Relaxed point defects in Ni9Ge4B2 (I-42m)

Each is one defect in a periodic cell, named by the atoms that it adds and removes. Nearby atoms may have rearranged, and its site needn't be the most stable one. Unless it was free, the lattice is the bulk crystal's, which may come from another functional.

One interstitial C atom (B8CGe16Ni36), relaxed in r2SCAN with the lattice free:
61
Lattice="0 0 8.6565 0 -8.7418 17.313 8.7418 -0.0001 17.313" pbc="T T T"
Ge 1.333 -1.344 5.601
Ni 0.671 -2.638 7.597
Ni 2.513 -0.691 7.628
Ge 1.321 -1.326 9.956
Ni 0.663 -2.628 11.93
Ni 2.618 -0.675 11.926
Ge 3.009 -3.011 12.081
Ni 3.659 -1.773 14.047
Ni 6.174 -0.674 14.023
Ni 0.663 -6.061 14.079
Ni 1.711 -3.678 14.089
Ni 1.698 -5.027 16.246
Ni 5.077 -1.822 16.215
Ge 3.006 -3.034 16.453
Ge 2.992 -5.689 18.242
Ge 5.729 -3.003 18.242
Ni 0.658 -6.067 18.411
Ni 1.705 -3.673 18.421
Ni 3.662 -1.788 18.477
Ni 6.159 -0.677 18.453
Ni 4.361 -4.346 19.48
Ge 1.325 -7.365 20.419
Ge 7.396 -1.327 20.419
Ni 1.708 -5.019 20.57
Ni 5.061 -1.717 20.574
Ge 3.009 -5.677 22.544
Ge 5.712 -3.015 22.544
Ni 2.547 -8.018 22.68
Ni 8.059 -2.63 22.735
Ni 4.361 -4.346 23.821
Ge 1.302 -7.362 24.703
Ge 7.42 -1.33 24.703
Ni 3.645 -6.869 24.872
Ni 7.024 -3.665 24.903
Ge 5.716 -5.658 25.11
B 8.732 -4.346 25.998
B 4.361 -8.717 26.389
Ni 2.562 -8.015 27.109
Ni 5.06 -6.903 27.133
Ni 7.016 -5.019 27.078
Ni 8.064 -2.625 27.067
B 4.361 -8.717 28.198
B 8.732 -4.346 28.155
Ni 6.103 -8.017 29.239
Ni 3.661 -6.974 29.231
Ni 8.058 -6.063 29.243
Ni 7.014 -3.673 29.226
Ge 5.713 -5.681 29.394
B 4.361 -8.717 30.271
B 8.732 -4.346 30.314
Ni 5.063 -6.918 31.36
Ni 7.01 -5.014 31.402
Ge 7.389 -7.348 31.571
B 4.361 -8.717 32.08
B 8.732 -4.346 32.472
C 4.361 -8.717 33.563
Ni 6.208 -8.001 33.598
Ni 8.051 -6.054 33.566
Ni 8.732 -8.717 34.648
Ge 7.401 -7.365 35.925
Ni 8.732 -8.717 38.989
